Relaxed crystal structures

NiTe (R-3m), relaxed in r2SCAN+rVV10:
{"group": "R-3m", "cell": {"a": 3.821, "c": 19.919}, "sites": [["Ni", "6c", 0, 0, 0.1316], ["Te", "6c", 0, 0, 0.2577]]}

YB (R-3m), relaxed in r2SCAN+rVV10:
{"group": "R-3m", "cell": {"a": 3.34, "c": 21.196}, "sites": [["Y", "6c", 0, 0, 0.0882], ["B", "6c", 0, 0, 0.3327]]}

YGa (R-3m), relaxed in r2SCAN+rVV10:
{"group": "R-3m", "cell": {"a": 4.102, "c": 20.718}, "sites": [["Y", "6c", 0, 0, 0.0986], ["Ga", "6c", 0, 0, 0.3195]]}

CsAg (R-3m), relaxed in r2SCAN+rVV10:
{"group": "R-3m", "cell": {"a": 4.849, "c": 29.583}, "sites": [["Cs", "6c", 0, 0, 0.0822], ["Ag", "6c", 0, 0, 0.3333]]}

BaIr (R-3m), relaxed in r2SCAN+rVV10:
{"group": "R-3m", "cell": {"a": 4.372, "c": 25.772}, "sites": [["Ba", "6c", 0, 0, 0.0824], ["Ir", "6c", 0, 0, 0.3332]]}

BaPt (R-3m), relaxed in r2SCAN+rVV10:
{"group": "R-3m", "cell": {"a": 4.527, "c": 25.148}, "sites": [["Ba", "6c", 0, 0, 0.0811], ["Pt", "6c", 0, 0, 0.3332]]}

BaGa (R-3m), relaxed in r2SCAN+rVV10:
{"group": "R-3m", "cell": {"a": 4.42, "c": 27.345}, "sites": [["Ba", "6c", 0, 0, 0.087], ["Ga", "6c", 0, 0, 0.3333]]}

CaNi (R-3m), relaxed in r2SCAN+rVV10:
{"group": "R-3m", "cell": {"a": 3.919, "c": 21.954}, "sites": [["Ca", "6c", 0, 0, 0.086], ["Ni", "6c", 0, 0, 0.3331]]}

CaPt (R-3m), relaxed in r2SCAN+rVV10:
{"group": "R-3m", "cell": {"a": 4.339, "c": 21.226}, "sites": [["Ca", "6c", 0, 0, 0.0859], ["Pt", "6c", 0, 0, 0.3331]]}
